Relaxed surfaces of CaBi2O4 (R-3m)

Miller indices refer to the conventional cell with roughly a = 3.9 Å, c = 27.8 Å. A slab's termination, or an adsorbate's site, needn't be the most stable one. Unless it was free, the lattice is the bulk crystal's, which may come from another functional.

A (0001) slab (4 Bi, 2 Ca and 8 O atoms), relaxed in r2SCAN:
14
Lattice="3.9223 0 0 -1.9611 3.3968 0 0 0 30.8362" pbc="T T F"
Bi 0 0 7.512
O 0 2.265 7.617
O 0 0 9.515
Ca 0 2.265 10.493
O 1.961 1.132 11.473
O 0 2.265 13.379
Bi 1.961 1.132 13.478
Bi 0 2.265 17.358
O 1.961 1.132 17.457
O 0 2.265 19.363
Ca 1.961 1.132 20.343
O 0 0 21.321
O 1.961 1.132 23.22
Bi 0 0 23.324
